Relaxed point defects in Ca3Mg2Bi2Te2 (R-3m)

Each is one defect in a periodic cell, named by the atoms that it adds and removes. Nearby atoms may have rearranged, and its site needn't be the most stable one. Unless it was free, the lattice is the bulk crystal's, which may come from another functional.

One interstitial H atom (Bi14Ca21HMg14Te14, charge +1), loosely relaxed in r2SCAN:
64
Lattice="-11.6384 -4.0317 0 -9.3107 8.0633 0 -2.3277 -1.3439 -14.9811" pbc="T T T"
Te -11.645 -4.037 -13.192
Te -18.616 -0.006 -13.207
Te -13.965 0.005 -13.203
Te -9.311 0.002 -13.201
Te -4.648 -0.002 -13.185
Te -16.296 4.036 -13.207
Te -11.641 4.032 -13.197
Ca -13.967 -2.652 -11.432
Ca -9.32 -2.687 -11.433
Ca -11.636 1.35 -11.428
Ca -6.989 1.343 -11.427
Ca -16.289 1.351 -11.439
Ca -13.994 5.362 -11.434
Ca -9.278 5.357 -11.446
H -11.571 6.528 -11.135
Bi -7.011 -1.354 -9.535
Bi -16.292 -1.311 -9.533
Bi -11.642 -1.319 -9.529
Bi -18.611 2.679 -9.53
Bi -13.97 2.701 -9.519
Bi -9.308 2.702 -9.521
Bi -11.654 6.766 -9.262
Mg -11.527 -3.963 -8.474
Mg -13.959 0.016 -8.479
Mg -9.312 0.015 -8.486
Mg -4.783 0.077 -8.494
Mg -16.294 4.034 -8.479
Mg -6.979 4.034 -8.478
Mg -11.635 3.959 -8.435
Mg -7.016 -1.378 -6.54
Mg -16.276 -1.321 -6.54
Mg -11.65 -1.315 -6.537
Mg -18.609 2.65 -6.534
Mg -14.002 2.682 -6.529
Mg -9.279 2.672 -6.53
Mg -11.628 6.677 -6.072
Bi -11.603 -4.014 -5.51
Bi -13.962 0.009 -5.491
Bi -9.308 -0.006 -5.497
Bi -4.679 0.004 -5.533
Bi -16.307 4.022 -5.492
Bi -11.633 3.962 -5.473
Bi -6.967 4.016 -5.489
Ca -9.292 -2.678 -3.581
Ca -13.969 -2.644 -3.578
Ca -16.29 1.343 -3.585
Ca -11.634 1.312 -3.568
Ca -6.998 1.347 -3.584
Ca -14.006 5.345 -3.567
Ca -9.264 5.353 -3.565
Te -11.632 -1.357 -1.802
Te -6.981 -1.34 -1.802
Te -18.615 2.692 -1.804
Te -13.966 2.679 -1.802
Te -9.309 2.684 -1.799
Te -4.658 2.683 -1.804
Te -11.639 6.727 -1.842
Ca -13.962 -0.002 -0.01
Ca -9.308 0.003 -0.001
Ca -4.651 0.002 -0.011
Ca -16.29 4.027 -0.01
Ca -11.645 4.037 -0.02
Ca -6.98 4.028 -0.008
Ca -9.315 8.055 -0.015
